Relaxed crystal structures

Na4TiS4 (I-42m), relaxed in r2SCAN+rVV10:
{"group": "I-42m", "cell": {"a": 6.548, "c": 11.156}, "sites": [["Na", "4c", 0, 0.5, 0], ["Na", "4e", 0, 0, 0.3029], ["Ti", "2a", 0, 0, 0], ["S", "8i", 0.2012, 0.2012, 0.1174]]}

NaLiS (P-43m), relaxed in r2SCAN+rVV10:
{"group": "P-43m", "cell": {"a": 6.105}, "sites": [["Na", "1a", 0, 0, 0], ["Na", "3d", 0.5, 0, 0], ["Li", "3c", 0, 0.5, 0.5], ["Li", "1b", 0.5, 0.5, 0.5], ["S", "4e", 0.2661, 0.2661, 0.2661]]}

Na4SiS4 (P-43m), relaxed in r2SCAN+rVV10:
{"group": "P-43m", "cell": {"a": 5.875}, "sites": [["Na", "1a", 0, 0, 0], ["Na", "3d", 0.5, 0, 0], ["Si", "1b", 0.5, 0.5, 0.5], ["S", "4e", 0.288, 0.288, 0.288]]}

Na2LiCuS2 (P-42m), relaxed in r2SCAN+rVV10:
{"group": "P-42m", "cell": {"a": 6.008, "c": 5.994}, "sites": [["Na", "1a", 0, 0, 0], ["Na", "1c", 0, 0, 0.5], ["Na", "2e", 0.5, 0, 0], ["Li", "2f", 0.5, 0, 0.5], ["Cu", "1b", 0.5, 0.5, 0.5], ["Cu", "1d", 0.5, 0.5, 0], ["S", "4n", 0.2726, 0.2726, 0.2654]]}

Na2ZnS2 (P-42m), relaxed in r2SCAN+rVV10:
{"group": "P-42m", "cell": {"a": 6.096, "c": 6.044}, "sites": [["Na", "1a", 0, 0, 0], ["Na", "1c", 0, 0, 0.5], ["Na", "2e", 0.5, 0, 0], ["Zn", "1b", 0.5, 0.5, 0.5], ["Zn", "1d", 0.5, 0.5, 0], ["S", "4n", 0.2846, 0.2846, 0.2507]]}
